Relaxed structures from a DFT study of these cases:
- MoO2Br2 adsorbed on amorphous HfO2 with 6.7 OH per nm²
- the reaction O-H* + MoO2Br2 → O-MoOBr2(OH)* on amorphous HfO2 with 6.7 OH per nm²
- the reaction MoO2Br2 → MoO2Br* + Br* on amorphous HfO2 with 6.7 OH per nm²
- the reaction O-H* + MoO2Br2 → O-MoO2Br* + HBr on amorphous HfO2 with 6.7 OH per nm²

They can include metastable forms and reference structures, such as a clean host or a free molecule. Learned potentials proposed many of the starting structures, and made any amorphous part.

A slab (Br2H14Hf28MoO65), relaxed in r2SCAN+rVV10 with the first 49 atoms held:
110
Lattice="11.0452 0 0 -0.3012 10.8186 0 0 0 32.5" pbc="T T F"
H 3.936 6.808 6
O 4.146 7.474 6.655
H 0.503 1.544 7.021
H 2.618 3.776 7.006
O 1.034 0.885 7.479
O 1.971 3.436 7.627
H 6.892 8.544 7.691
O 1.544 9.102 7.87
O 9.528 8.735 8.066
Hf 3.057 7.979 8.209
H 4.377 10.627 8.22
O 2.018 6.307 8.3
O 4.565 9.685 8.312
O 6.901 8.256 8.61
Hf -0.088 9.996 8.558
O 10.165 4.413 8.75
Hf 2.333 1.742 8.914
O 4.261 1.958 8.916
Hf 1.026 4.792 8.981
H 6.879 6.044 8.958
O 9.872 0.572 9.287
O 6.962 5.309 9.578
O 7.57 2.533 9.751
Hf 8.725 8.243 9.782
O 1.72 0.124 9.932
Hf 5.617 9.168 10.042
O 1.548 3.061 10.13
Hf 8.717 4.309 10.109
O 3.958 7.954 10.117
Hf 5.618 2.347 10.356
O 9.403 6.454 10.39
O 10.53 9.066 10.431
O 5.564 0.263 10.567
Hf 8.797 1.012 10.78
O 7.66 9.826 10.836
O 0.983 5.385 10.872
O 5.046 4.194 10.951
O 6.887 7.56 10.973
O 9.74 2.813 11.216
Hf 6.206 5.764 11.69
O 1.466 8.172 11.661
Hf 0.732 10.249 11.7
Hf -0.152 6.857 11.828
Hf 0.517 3.438 11.92
O 7.726 4.499 11.956
O 4.279 2.08 12.061
O 6.846 1.814 12.203
Hf 3.387 7.977 12.179
O 5.192 9.052 12.168
O 9.953 0.168 12.264
O 0.976 1.478 12.336
O 4.178 6.118 12.33
Hf 5.16 0.303 12.64
O 10.296 5.038 12.589
O 2.8 10.179 12.552
Hf 4.013 4.004 12.751
O 9.405 8.11 12.792
Hf 7.386 8.688 12.761
O 2.082 3.857 13.162
O 6.78 6.855 13.489
O 6.689 10.449 13.509
Hf 7.477 3.122 13.609
O 5.763 4.239 13.586
O 0.453 9.915 13.727
O 0.404 6.869 13.897
Hf 10.784 1.067 13.988
O -0.082 3.156 14.229
O 3.037 8.12 14.246
O 8.851 1.723 14.273
O 4.424 0.198 14.53
Hf 10.227 5.154 14.573
Hf 10.161 8.611 14.748
O 8.274 4.711 14.774
H 5.742 4.907 14.825
Hf 2.253 10.107 14.76
O 7.923 8.748 14.876
O 3.185 5.2 14.982
O 1.568 1.235 15.066
O 6.543 1.87 15.069
Hf 7.906 0.135 15.164
Hf 1.848 3.336 15.168
O 3.885 2.885 15.323
Hf 7.444 6.653 15.407
Hf 1.924 6.817 15.36
O 9.62 10.522 15.385
O 9.479 6.85 15.562
O 0.748 5.059 15.817
O 5.818 5.356 15.752
O 0.995 8.626 15.846
Hf 4.927 1.357 16.109
Hf 4.187 4.69 16.745
H 5.366 7.715 16.671
O 3.14 10.686 16.692
O 6.572 0.012 16.778
O 6.303 7.658 16.901
O 3.054 6.522 17.103
O 2.378 3.619 17.252
H 6.16 10.015 17.29
H 2.665 10.562 17.519
O 5.141 2.895 17.575
H 1.7 4.147 17.69
H 3.209 7.031 17.912
H 5.934 3.042 18.099
Br 8.157 5.455 18.061
O 5.034 5.539 18.483
Mo 6.516 7.176 19.077
O 7.671 8.394 19.223
Br 4.466 8.66 19.245
H 5.058 4.988 19.272
O 6.452 6.452 20.598

A slab (Br2H14Hf28MoO65), relaxed in r2SCAN+rVV10 with the first 49 atoms held:
110
Lattice="11.0452 0 0 -0.3012 10.8186 0 0 0 32.5" pbc="T T F"
H 3.936 6.808 6
O 4.146 7.474 6.655
H 0.503 1.544 7.021
H 2.618 3.776 7.006
O 1.034 0.885 7.479
O 1.971 3.436 7.627
H 6.892 8.544 7.691
O 1.544 9.102 7.87
O 9.528 8.735 8.066
Hf 3.057 7.979 8.209
H 4.377 10.627 8.22
O 2.018 6.307 8.3
O 4.565 9.685 8.312
O 6.901 8.256 8.61
Hf -0.088 9.996 8.558
O 10.165 4.413 8.75
Hf 2.333 1.742 8.914
O 4.261 1.958 8.916
Hf 1.026 4.792 8.981
H 6.879 6.044 8.958
O 9.872 0.572 9.287
O 6.962 5.309 9.578
O 7.57 2.533 9.751
Hf 8.725 8.243 9.782
O 1.72 0.124 9.932
Hf 5.617 9.168 10.042
O 1.548 3.061 10.13
Hf 8.717 4.309 10.109
O 3.958 7.954 10.117
Hf 5.618 2.347 10.356
O 9.403 6.454 10.39
O 10.53 9.066 10.431
O 5.564 0.263 10.567
Hf 8.797 1.012 10.78
O 7.66 9.826 10.836
O 0.983 5.385 10.872
O 5.046 4.194 10.951
O 6.887 7.56 10.973
O 9.74 2.813 11.216
Hf 6.206 5.764 11.69
O 1.466 8.172 11.661
Hf 0.732 10.249 11.7
Hf -0.152 6.857 11.828
Hf 0.517 3.438 11.92
O 7.726 4.499 11.956
O 4.279 2.08 12.061
O 6.846 1.814 12.203
Hf 3.387 7.977 12.179
O 5.192 9.052 12.168
O 9.954 0.171 12.264
O 0.98 1.479 12.339
O 4.173 6.117 12.327
Hf 5.168 0.306 12.642
O 10.297 5.04 12.591
O 2.796 10.177 12.554
Hf 4.015 4.001 12.753
O 9.405 8.106 12.792
Hf 7.383 8.685 12.762
O 2.08 3.875 13.164
O 6.77 6.856 13.478
O 6.684 10.446 13.523
Hf 7.483 3.122 13.605
O 5.771 4.244 13.573
O 0.448 9.914 13.729
O 0.401 6.877 13.906
Hf 10.781 1.064 13.988
O -0.086 3.154 14.224
O 8.847 1.716 14.281
O 3.032 8.122 14.256
O 4.418 0.194 14.527
Hf 10.223 5.159 14.574
O 8.279 4.702 14.779
H 5.783 4.836 14.833
Hf 10.149 8.609 14.753
Hf 2.25 10.104 14.757
O 7.937 8.755 14.868
O 6.522 1.875 15.037
O 3.194 5.233 14.985
O 1.568 1.238 15.07
Hf 7.909 0.134 15.177
Hf 1.839 3.329 15.158
O 3.885 2.911 15.275
Hf 7.427 6.652 15.412
Hf 1.91 6.829 15.376
O 9.622 10.528 15.39
O 9.472 6.845 15.572
O 0.748 5.059 15.812
O 5.86 5.266 15.772
O 0.993 8.633 15.858
Hf 4.914 1.379 16.088
H 5.366 8.298 16.485
Hf 4.175 4.718 16.707
O 6.119 7.733 16.681
O 3.156 10.674 16.689
O 6.571 0.1 16.798
O 2.37 3.625 17.232
O 2.989 6.479 17.171
H 6.281 10.241 17.491
H 2.694 10.546 17.523
O 5.049 2.899 17.571
H 1.687 4.176 17.632
O 7.741 6.094 17.578
H 3.261 7.104 17.864
H 5.731 3.03 18.235
O 5.203 5.577 18.428
Mo 6.731 7.028 18.656
Br 8.203 9.039 18.786
H 4.704 5.595 19.254
Br 4.646 8.521 19.293
O 7.021 6.455 20.205

A slab (Br2H14Hf28MoO65), relaxed in r2SCAN+rVV10 with the first 49 atoms held:
110
Lattice="11.0452 0 0 -0.3012 10.8186 0 0 0 32.5" pbc="T T F"
H 3.936 6.808 6
O 4.146 7.474 6.655
H 0.503 1.544 7.021
H 2.618 3.776 7.006
O 1.034 0.885 7.479
O 1.971 3.436 7.627
H 6.892 8.544 7.691
O 1.544 9.102 7.87
O 9.528 8.735 8.066
Hf 3.057 7.979 8.209
H 4.377 10.627 8.22
O 2.018 6.307 8.3
O 4.565 9.685 8.312
O 6.901 8.256 8.61
Hf -0.088 9.996 8.558
O 10.165 4.413 8.75
Hf 2.333 1.742 8.914
O 4.261 1.958 8.916
Hf 1.026 4.792 8.981
H 6.879 6.044 8.958
O 9.872 0.572 9.287
O 6.962 5.309 9.578
O 7.57 2.533 9.751
Hf 8.725 8.243 9.782
O 1.72 0.124 9.932
Hf 5.617 9.168 10.042
O 1.548 3.061 10.13
Hf 8.717 4.309 10.109
O 3.958 7.954 10.117
Hf 5.618 2.347 10.356
O 9.403 6.454 10.39
O 10.53 9.066 10.431
O 5.564 0.263 10.567
Hf 8.797 1.012 10.78
O 7.66 9.826 10.836
O 0.983 5.385 10.872
O 5.046 4.194 10.951
O 6.887 7.56 10.973
O 9.74 2.813 11.216
Hf 6.206 5.764 11.69
O 1.466 8.172 11.661
Hf 0.732 10.249 11.7
Hf -0.152 6.857 11.828
Hf 0.517 3.438 11.92
O 7.726 4.499 11.956
O 4.279 2.08 12.061
O 6.846 1.814 12.203
Hf 3.387 7.977 12.179
O 5.192 9.052 12.168
O 9.954 0.169 12.263
O 0.979 1.477 12.336
O 4.175 6.117 12.328
Hf 5.164 0.304 12.641
O 10.291 5.037 12.585
O 2.798 10.175 12.553
Hf 4.016 4.003 12.755
O 9.403 8.109 12.792
Hf 7.382 8.682 12.764
O 2.081 3.869 13.161
O 6.771 6.857 13.48
O 6.688 10.444 13.518
Hf 7.479 3.123 13.607
O 5.769 4.245 13.583
O 0.451 9.914 13.727
O 0.406 6.868 13.893
Hf 10.782 1.064 13.987
O -0.084 3.152 14.219
O 8.85 1.722 14.276
O 3.042 8.12 14.256
O 4.419 0.2 14.525
Hf 10.222 5.154 14.567
Hf 10.156 8.608 14.748
O 8.269 4.713 14.792
H 5.767 4.876 14.838
Hf 2.253 10.102 14.758
O 7.932 8.745 14.888
O 3.196 5.216 14.981
O 1.568 1.234 15.067
O 6.536 1.876 15.057
Hf 7.905 0.139 15.17
Hf 1.847 3.328 15.159
O 3.887 2.895 15.291
Hf 7.433 6.655 15.418
Hf 1.914 6.814 15.361
O 9.618 10.524 15.387
O 9.482 6.842 15.551
O 0.745 5.053 15.805
O 5.845 5.311 15.772
O 0.993 8.624 15.848
Hf 4.921 1.366 16.098
H 5.096 7.978 16.528
Hf 4.179 4.702 16.733
O 6.036 7.814 16.671
O 3.157 10.669 16.684
O 6.581 0.068 16.798
O 2.977 6.474 17.147
O 2.363 3.626 17.237
H 6.168 10.1 17.35
H 2.729 10.499 17.528
O 5.054 2.881 17.581
H 1.68 4.181 17.631
O 7.74 6.344 17.591
H 3.192 7.063 17.892
H 5.717 3.017 18.264
O 5.18 5.574 18.395
Mo 6.658 7.277 18.603
O 7.515 8.694 18.894
Br 4.421 8.562 19.174
H 4.76 5.484 19.258
Br 6.881 6.322 20.848

A slab (Br2H14Hf28MoO65), relaxed in r2SCAN+rVV10 with the first 49 atoms held:
110
Lattice="11.0452 0 0 -0.3012 10.8186 0 0 0 32.5" pbc="T T F"
H 3.936 6.808 6
O 4.146 7.474 6.655
H 0.503 1.544 7.021
H 2.618 3.776 7.006
O 1.034 0.885 7.479
O 1.971 3.436 7.627
H 6.892 8.544 7.691
O 1.544 9.102 7.87
O 9.528 8.735 8.066
Hf 3.057 7.979 8.209
H 4.377 10.627 8.22
O 2.018 6.307 8.3
O 4.565 9.685 8.312
O 6.901 8.256 8.61
Hf -0.088 9.996 8.558
O 10.165 4.413 8.75
Hf 2.333 1.742 8.914
O 4.261 1.958 8.916
Hf 1.026 4.792 8.981
H 6.879 6.044 8.958
O 9.872 0.572 9.287
O 6.962 5.309 9.578
O 7.57 2.533 9.751
Hf 8.725 8.243 9.782
O 1.72 0.124 9.932
Hf 5.617 9.168 10.042
O 1.548 3.061 10.13
Hf 8.717 4.309 10.109
O 3.958 7.954 10.117
Hf 5.618 2.347 10.356
O 9.403 6.454 10.39
O 10.53 9.066 10.431
O 5.564 0.263 10.567
Hf 8.797 1.012 10.78
O 7.66 9.826 10.836
O 0.983 5.385 10.872
O 5.046 4.194 10.951
O 6.887 7.56 10.973
O 9.74 2.813 11.216
Hf 6.206 5.764 11.69
O 1.466 8.172 11.661
Hf 0.732 10.249 11.7
Hf -0.152 6.857 11.828
Hf 0.517 3.438 11.92
O 7.726 4.499 11.956
O 4.279 2.08 12.061
O 6.846 1.814 12.203
Hf 3.387 7.977 12.179
O 5.192 9.052 12.168
O 9.966 0.181 12.262
O 1.001 1.492 12.357
O 4.175 6.139 12.351
Hf 5.156 0.309 12.65
O 10.285 5.048 12.607
O 2.787 10.189 12.576
Hf 4.035 3.948 12.799
O 9.416 8.112 12.82
Hf 7.381 8.69 12.755
O 2.058 4.066 13.14
O 6.789 6.883 13.451
O 6.698 10.461 13.505
Hf 7.443 3.167 13.592
O 5.794 4.373 13.595
O 0.44 9.913 13.737
O 0.425 6.849 13.924
Hf 10.757 1.065 13.992
O -0.054 3.148 14.183
O 8.831 1.768 14.305
O 3.004 8.105 14.265
O 4.46 0.112 14.559
O 3.85 2.776 14.629
Hf 10.272 5.137 14.596
O 8.299 4.73 14.843
Hf 10.15 8.631 14.761
Hf 2.256 10.101 14.761
H 5.618 5.192 14.895
O 7.902 8.735 14.898
O 6.472 1.926 14.992
O 1.533 1.221 15.082
Hf 1.889 3.316 15.058
Hf 7.835 0.2 15.167
O 3.214 5.211 15.222
Hf 7.527 6.666 15.369
Hf 1.9 6.832 15.39
O 9.566 10.534 15.382
O 9.556 6.844 15.616
O 0.796 4.97 15.842
O 5.752 5.64 15.798
O 0.981 8.639 15.876
Hf 4.735 1.57 15.96
O 6.436 0.173 16.729
O 3.088 10.815 16.703
O 2.956 3.072 16.947
H 6.42 3.391 17.045
Hf 4.186 4.969 16.966
O 5.479 3.233 17.204
O 2.913 6.65 17.276
O 7.238 7.212 17.323
H 5.937 10.221 17.271
H 2.748 0.116 17.41
H 2.6 2.95 17.835
H 7.996 7.502 17.837
H 6.296 6.332 18.116
H 2.876 7.183 18.073
O 5.473 5.823 18.439
O 3.758 4.332 19.072
Br 7.88 4.251 19.234
Mo 5.403 4.255 19.734
Br 5.439 1.85 20.245
O 5.337 4.944 21.249

A slab (Br2H14Hf28MoO65), relaxed in r2SCAN+rVV10 with the first 49 atoms held:
110
Lattice="11.0452 0 0 -0.3012 10.8186 0 0 0 32.5" pbc="T T F"
H 3.936 6.808 6
O 4.146 7.474 6.655
H 0.503 1.544 7.021
H 2.618 3.776 7.006
O 1.034 0.885 7.479
O 1.971 3.436 7.627
H 6.892 8.544 7.691
O 1.544 9.102 7.87
O 9.528 8.735 8.066
Hf 3.057 7.979 8.209
H 4.377 10.627 8.22
O 2.018 6.307 8.3
O 4.565 9.685 8.312
O 6.901 8.256 8.61
Hf -0.088 9.996 8.558
O 10.165 4.413 8.75
Hf 2.333 1.742 8.914
O 4.261 1.958 8.916
Hf 1.026 4.792 8.981
H 6.879 6.044 8.958
O 9.872 0.572 9.287
O 6.962 5.309 9.578
O 7.57 2.533 9.751
Hf 8.725 8.243 9.782
O 1.72 0.124 9.932
Hf 5.617 9.168 10.042
O 1.548 3.061 10.13
Hf 8.717 4.309 10.109
O 3.958 7.954 10.117
Hf 5.618 2.347 10.356
O 9.403 6.454 10.39
O 10.53 9.066 10.431
O 5.564 0.263 10.567
Hf 8.797 1.012 10.78
O 7.66 9.826 10.836
O 0.983 5.385 10.872
O 5.046 4.194 10.951
O 6.887 7.56 10.973
O 9.74 2.813 11.216
Hf 6.206 5.764 11.69
O 1.466 8.172 11.661
Hf 0.732 10.249 11.7
Hf -0.152 6.857 11.828
Hf 0.517 3.438 11.92
O 7.726 4.499 11.956
O 4.279 2.08 12.061
O 6.846 1.814 12.203
Hf 3.387 7.977 12.179
O 5.192 9.052 12.168
O 9.946 0.173 12.268
O 0.978 1.48 12.339
O 4.175 6.118 12.328
O 10.292 5.042 12.58
O 2.793 10.193 12.552
Hf 5.163 0.304 12.652
Hf 4.026 4 12.764
O 9.403 8.102 12.801
Hf 7.379 8.679 12.769
O 2.083 3.908 13.171
O 6.772 6.855 13.469
O 6.688 10.437 13.525
Hf 7.474 3.123 13.587
O 5.782 4.268 13.573
O 0.438 9.909 13.733
O 0.385 6.87 13.926
Hf 10.765 1.059 13.984
O 10.952 3.151 14.195
O 2.928 8.117 14.211
O 8.84 1.728 14.307
O 4.425 0.142 14.548
Hf 10.235 5.155 14.56
O 8.281 4.721 14.784
Hf 10.141 8.599 14.757
Hf 2.239 10.088 14.767
H 5.814 4.799 14.909
O 7.946 8.731 14.897
O 6.478 1.878 14.954
O 3.228 5.297 15.025
O 1.544 1.238 15.064
Hf 1.836 3.301 15.142
Hf 7.895 0.151 15.181
O 3.888 2.925 15.222
Hf 7.437 6.605 15.401
Hf 1.893 6.819 15.416
O 9.608 10.524 15.394
O 9.478 6.821 15.613
O 0.748 5.029 15.795
O 5.919 5.192 15.847
O 0.977 8.638 15.885
Hf 4.907 1.397 16.064
Br 5.164 8.15 16.243
O 3.089 10.782 16.705
Hf 4.13 4.733 16.752
O 6.662 0.298 16.86
O 2.353 3.557 17.206
O 2.766 6.319 17.314
O 7.453 6.835 17.54
H 2.531 10.802 17.488
O 4.994 2.886 17.577
H 1.69 4.126 17.618
H 6.383 10.472 17.598
H 8.324 6.984 17.924
H 3.006 6.919 18.038
H 6.053 5.186 18.346
O 5.195 5.631 18.348
H 5.361 2.843 18.462
Mo 5.838 7.703 18.757
O 6.583 9.239 18.793
O 4.218 7.996 19.166
Br 6.917 6.73 20.74

A slab (Br2H14Hf28MoO65), relaxed in r2SCAN+rVV10 with the first 49 atoms held:
110
Lattice="11.0452 0 0 -0.3012 10.8186 0 0 0 32.5" pbc="T T F"
H 3.936 6.808 6
O 4.146 7.474 6.655
H 0.503 1.544 7.021
H 2.618 3.776 7.006
O 1.034 0.885 7.479
O 1.971 3.436 7.627
H 6.892 8.544 7.691
O 1.544 9.102 7.87
O 9.528 8.735 8.066
Hf 3.057 7.979 8.209
H 4.377 10.627 8.22
O 2.018 6.307 8.3
O 4.565 9.685 8.312
O 6.901 8.256 8.61
Hf -0.088 9.996 8.558
O 10.165 4.413 8.75
Hf 2.333 1.742 8.914
O 4.261 1.958 8.916
Hf 1.026 4.792 8.981
H 6.879 6.044 8.958
O 9.872 0.572 9.287
O 6.962 5.309 9.578
O 7.57 2.533 9.751
Hf 8.725 8.243 9.782
O 1.72 0.124 9.932
Hf 5.617 9.168 10.042
O 1.548 3.061 10.13
Hf 8.717 4.309 10.109
O 3.958 7.954 10.117
Hf 5.618 2.347 10.356
O 9.403 6.454 10.39
O 10.53 9.066 10.431
O 5.564 0.263 10.567
Hf 8.797 1.012 10.78
O 7.66 9.826 10.836
O 0.983 5.385 10.872
O 5.046 4.194 10.951
O 6.887 7.56 10.973
O 9.74 2.813 11.216
Hf 6.206 5.764 11.69
O 1.466 8.172 11.661
Hf 0.732 10.249 11.7
Hf -0.152 6.857 11.828
Hf 0.517 3.438 11.92
O 7.726 4.499 11.956
O 4.279 2.08 12.061
O 6.846 1.814 12.203
Hf 3.387 7.977 12.179
O 5.192 9.052 12.168
O 9.953 0.172 12.264
O 0.981 1.478 12.337
O 4.175 6.118 12.327
Hf 5.164 0.305 12.643
O 10.29 5.039 12.582
O 2.797 10.179 12.555
Hf 4.019 4.001 12.761
O 9.4 8.11 12.795
Hf 7.38 8.684 12.764
O 2.081 3.884 13.162
O 6.765 6.857 13.479
O 6.69 10.446 13.518
Hf 7.481 3.122 13.6
O 5.775 4.246 13.578
O 0.447 9.913 13.727
O 0.4 6.87 13.896
Hf 10.78 1.063 13.985
O -0.084 3.151 14.21
O 8.849 1.722 14.285
O 3.037 8.123 14.258
O 4.43 0.178 14.532
Hf 10.224 5.155 14.564
O 8.272 4.714 14.784
Hf 10.151 8.605 14.75
Hf 2.25 10.101 14.758
H 5.792 4.822 14.863
O 7.922 8.744 14.894
O 6.522 1.872 15.032
O 3.213 5.236 14.988
O 1.564 1.235 15.064
Hf 7.906 0.141 15.174
Hf 1.848 3.323 15.152
O 3.886 2.896 15.256
Hf 7.422 6.643 15.408
Hf 1.912 6.814 15.365
O 9.615 10.522 15.387
O 9.471 6.838 15.552
O 0.749 5.047 15.797
O 5.879 5.248 15.798
O 0.99 8.627 15.848
Hf 4.914 1.385 16.088
H 5.175 8.328 16.426
O 5.931 7.759 16.605
Hf 4.173 4.735 16.743
O 3.149 10.69 16.68
O 6.608 0.12 16.823
O 2.375 3.613 17.224
O 2.907 6.445 17.18
H 6.334 10.289 17.541
H 2.726 10.523 17.528
O 5.042 2.898 17.576
H 1.695 4.168 17.624
O 7.685 6.433 17.594
H 3.153 7.073 17.883
H 5.722 3.033 18.242
O 5.16 5.628 18.404
Mo 6.571 7.393 18.541
O 7.364 8.871 18.74
Br 4.302 8.618 19.107
H 4.718 5.566 19.258
Br 6.84 6.564 20.829

A slab (Br2H14Hf28MoO65), relaxed in r2SCAN+rVV10 with the first 49 atoms held:
110
Lattice="11.0452 0 0 -0.3012 10.8186 0 0 0 32.5" pbc="T T F"
H 3.936 6.808 6
O 4.146 7.474 6.655
H 0.503 1.544 7.021
H 2.618 3.776 7.006
O 1.034 0.885 7.479
O 1.971 3.436 7.627
H 6.892 8.544 7.691
O 1.544 9.102 7.87
O 9.528 8.735 8.066
Hf 3.057 7.979 8.209
H 4.377 10.627 8.22
O 2.018 6.307 8.3
O 4.565 9.685 8.312
O 6.901 8.256 8.61
Hf -0.088 9.996 8.558
O 10.165 4.413 8.75
Hf 2.333 1.742 8.914
O 4.261 1.958 8.916
Hf 1.026 4.792 8.981
H 6.879 6.044 8.958
O 9.872 0.572 9.287
O 6.962 5.309 9.578
O 7.57 2.533 9.751
Hf 8.725 8.243 9.782
O 1.72 0.124 9.932
Hf 5.617 9.168 10.042
O 1.548 3.061 10.13
Hf 8.717 4.309 10.109
O 3.958 7.954 10.117
Hf 5.618 2.347 10.356
O 9.403 6.454 10.39
O 10.53 9.066 10.431
O 5.564 0.263 10.567
Hf 8.797 1.012 10.78
O 7.66 9.826 10.836
O 0.983 5.385 10.872
O 5.046 4.194 10.951
O 6.887 7.56 10.973
O 9.74 2.813 11.216
Hf 6.206 5.764 11.69
O 1.466 8.172 11.661
Hf 0.732 10.249 11.7
Hf -0.152 6.857 11.828
Hf 0.517 3.438 11.92
O 7.726 4.499 11.956
O 4.279 2.08 12.061
O 6.846 1.814 12.203
Hf 3.387 7.977 12.179
O 5.192 9.052 12.168
O 9.957 0.168 12.261
O 0.98 1.479 12.339
O 4.178 6.118 12.33
Hf 5.157 0.301 12.638
O 10.299 5.04 12.591
O 2.8 10.183 12.551
Hf 4.019 4 12.762
O 9.406 8.11 12.8
Hf 7.382 8.683 12.764
O 2.082 3.873 13.158
O 6.783 6.855 13.481
O 6.69 10.45 13.508
Hf 7.482 3.125 13.601
O 5.774 4.253 13.587
O 0.453 9.917 13.729
O 0.407 6.87 13.901
Hf 10.781 1.064 13.986
O -0.081 3.154 14.221
O 3.025 8.129 14.245
O 8.85 1.721 14.271
O 4.427 0.198 14.53
Hf 10.243 5.154 14.576
O 8.286 4.717 14.755
H 5.744 4.943 14.814
Hf 10.16 8.612 14.752
Hf 2.256 10.109 14.76
O 7.909 8.737 14.886
O 3.191 5.229 14.977
O 1.563 1.237 15.07
O 6.548 1.878 15.068
Hf 7.896 0.135 15.163
Hf 1.849 3.331 15.154
O 3.89 2.902 15.251
Hf 7.476 6.626 15.399
Hf 1.922 6.828 15.368
O 9.61 10.519 15.384
O 9.502 6.846 15.577
O 5.82 5.394 15.743
O 0.763 5.049 15.815
O 0.993 8.639 15.852
Hf 4.918 1.391 16.091
Hf 4.182 4.731 16.724
O 3.134 10.722 16.699
O 6.542 0.014 16.766
O 2.988 6.497 17.145
O 6.677 7.516 17.109
O 2.412 3.592 17.232
H 6.064 10.026 17.269
O 5.171 2.947 17.533
H 2.617 10.653 17.507
H 1.734 4.106 17.685
H 6.022 3.14 17.948
H 3.221 7.044 17.907
Br 8.222 5.16 18.077
O 5.057 5.583 18.445
Mo 6.599 7.128 18.878
H 5.138 5.019 19.223
Br 4.663 8.669 19.321
O 7.809 8.088 19.528
O 6.444 6.019 20.457
H 7.119 6.169 21.128

A slab (BrH13Hf28MoO65), relaxed in r2SCAN+rVV10 with the first 49 atoms held:
108
Lattice="11.0452 0 0 -0.3012 10.8186 0 0 0 32.5" pbc="T T F"
H 3.936 6.808 6
O 4.146 7.474 6.655
H 0.503 1.544 7.021
H 2.618 3.776 7.006
O 1.034 0.885 7.479
O 1.971 3.436 7.627
H 6.892 8.544 7.691
O 1.544 9.102 7.87
O 9.528 8.735 8.066
Hf 3.057 7.979 8.209
H 4.377 10.627 8.22
O 2.018 6.307 8.3
O 4.565 9.685 8.312
O 6.901 8.256 8.61
Hf -0.088 9.996 8.558
O 10.165 4.413 8.75
Hf 2.333 1.742 8.914
O 4.261 1.958 8.916
Hf 1.026 4.792 8.981
H 6.879 6.044 8.958
O 9.872 0.572 9.287
O 6.962 5.309 9.578
O 7.57 2.533 9.751
Hf 8.725 8.243 9.782
O 1.72 0.124 9.932
Hf 5.617 9.168 10.042
O 1.548 3.061 10.13
Hf 8.717 4.309 10.109
O 3.958 7.954 10.117
Hf 5.618 2.347 10.356
O 9.403 6.454 10.39
O 10.53 9.066 10.431
O 5.564 0.263 10.567
Hf 8.797 1.012 10.78
O 7.66 9.826 10.836
O 0.983 5.385 10.872
O 5.046 4.194 10.951
O 6.887 7.56 10.973
O 9.74 2.813 11.216
Hf 6.206 5.764 11.69
O 1.466 8.172 11.661
Hf 0.732 10.249 11.7
Hf -0.152 6.857 11.828
Hf 0.517 3.438 11.92
O 7.726 4.499 11.956
O 4.279 2.08 12.061
O 6.846 1.814 12.203
Hf 3.387 7.977 12.179
O 5.192 9.052 12.168
O 9.952 0.167 12.266
O 0.977 1.476 12.335
O 4.171 6.116 12.326
Hf 5.17 0.305 12.64
O 10.292 5.037 12.588
O 2.797 10.174 12.556
Hf 4.013 4.005 12.745
O 9.408 8.103 12.789
Hf 7.382 8.674 12.765
O 2.082 3.856 13.159
O 6.768 6.858 13.484
O 6.687 10.441 13.518
Hf 7.467 3.134 13.613
O 5.756 4.249 13.59
O 0.451 9.911 13.727
O 0.411 6.866 13.897
Hf 10.781 1.063 13.985
O -0.087 3.151 14.221
O 8.847 1.727 14.271
O 3.038 8.11 14.256
O 4.425 0.185 14.527
Hf 10.215 5.155 14.571
Hf 10.16 8.608 14.741
O 8.263 4.716 14.8
H 5.717 4.952 14.843
Hf 2.253 10.095 14.754
O 7.948 8.752 14.873
O 3.174 5.189 14.991
O 1.57 1.228 15.061
O 6.53 1.87 15.052
Hf 7.912 0.145 15.161
Hf 1.832 3.325 15.158
O 3.885 2.887 15.326
Hf 7.451 6.673 15.448
Hf 1.915 6.808 15.369
O 9.623 10.528 15.39
O 9.493 6.848 15.562
O 0.735 5.051 15.808
O 5.79 5.371 15.776
O 0.998 8.62 15.851
Hf 4.924 1.349 16.101
H 5.324 8.31 16.563
Hf 4.149 4.645 16.738
O 3.16 10.653 16.683
O 6.599 0.07 16.806
O 6.179 7.904 16.754
O 2.327 3.596 17.241
O 2.992 6.439 17.159
H 6.18 10.114 17.374
H 2.723 10.488 17.524
O 5.049 2.845 17.59
O 7.679 6.221 17.555
H 1.653 4.147 17.655
H 3.157 7.01 17.926
H 5.574 2.956 18.386
O 5.118 5.415 18.485
Mo 6.288 6.763 18.529
Br 4.553 8.631 19.128
O 6.963 6.914 20.06
